Relaxed structures from a DFT study of the reaction Si2H6* → 2 SiH3* on Mo(110) precovered with 10.7 F per nm²

They can include metastable forms and reference structures, such as a clean host or a free molecule. Learned potentials proposed many of the starting structures, and made any amorphous part.

A slab (F12Mo64), relaxed in rev-vdW-DF2 with the first 32 atoms held:
76
Lattice="10.9074 0 0 -3.6358 10.2836 0 0 0 25" pbc="T T F"
Mo 0 0 6
Mo 2.727 0 6
Mo 5.454 0 6
Mo 8.181 0 6
Mo -0.909 2.571 6
Mo 1.818 2.571 6
Mo 4.545 2.571 6
Mo 7.272 2.571 6
Mo -1.818 5.142 6
Mo 0.909 5.142 6
Mo 3.636 5.142 6
Mo 6.363 5.142 6
Mo -2.727 7.713 6
Mo 0 7.713 6
Mo 2.727 7.713 6
Mo 5.454 7.713 6
Mo 0.909 1.285 8.226
Mo 3.636 1.285 8.226
Mo 6.363 1.285 8.226
Mo 9.089 1.285 8.226
Mo 0 3.856 8.226
Mo 2.727 3.856 8.226
Mo 5.454 3.856 8.226
Mo 8.181 3.856 8.226
Mo -0.909 6.427 8.226
Mo 1.818 6.427 8.226
Mo 4.545 6.427 8.226
Mo 7.272 6.427 8.226
Mo -1.818 8.998 8.226
Mo 0.909 8.998 8.226
Mo 3.636 8.998 8.226
Mo 6.363 8.998 8.226
Mo 1.825 2.569 10.388
Mo 4.548 2.563 10.448
Mo -0.005 7.709 10.446
Mo 2.732 7.716 10.426
Mo 5.486 7.702 10.45
Mo 0.006 0.001 10.462
Mo 5.441 0.006 10.514
Mo 8.152 0.031 10.462
Mo -0.883 2.554 10.484
Mo 7.313 2.553 10.466
Mo 0.911 5.142 10.481
Mo -1.81 5.154 10.473
Mo 3.626 5.163 10.501
Mo 6.326 5.162 10.453
Mo 8.178 7.704 10.48
Mo -0.903 10.273 10.48
Mo 8.11 3.936 12.537
Mo 3.684 8.91 12.537
Mo 6.328 9.095 12.535
Mo 0.908 1.331 12.649
Mo 3.564 1.345 12.59
Mo 0.163 3.787 12.623
Mo 2.752 3.753 12.617
Mo 5.542 3.756 12.562
Mo -0.97 6.427 12.636
Mo 7.276 6.292 12.746
Mo 1.78 6.48 12.671
Mo 0.909 8.848 12.701
Mo -1.753 9.02 12.654
Mo 9.075 1.141 12.796
Mo 6.333 1.42 12.78
Mo 4.481 6.587 12.768
F 9.445 3.311 14.016
F 4.181 4.143 14.122
F 0.344 5.536 14.075
F 7.625 8.657 14.107
F 2.422 9.344 14.13
F -0.267 1.023 14.314
F 4.777 1.311 14.265
F -2.21 6.263 14.309
F 5.879 6.418 14.295
F 3.029 6.46 14.325
F -0.403 9.076 14.31
F 7.697 1.27 14.352
